Relaxed crystal structures

MgSb2O6 (P-31m), relaxed in r2SCAN+rVV10:
{"group": "P-31m", "cell": {"a": 5.342, "c": 4.609}, "sites": [["Mg", "1a", 0, 0, 0], ["Sb", "2c", "1/3", "2/3", 0], ["O", "6k", 0.3472, 0, 0.2155]]}

AlSbO3 (P-31c), relaxed in r2SCAN+rVV10:
{"group": "P-31c", "cell": {"a": 4.869, "c": 13.531}, "sites": [["Sb", "4f", "2/3", "1/3", 0.3981], ["Al", "2a", 0, 0, 0.25], ["Al", "2c", "1/3", "2/3", 0.25], ["O", "12i", 0.0192, 0.3332, 0.3267]]}
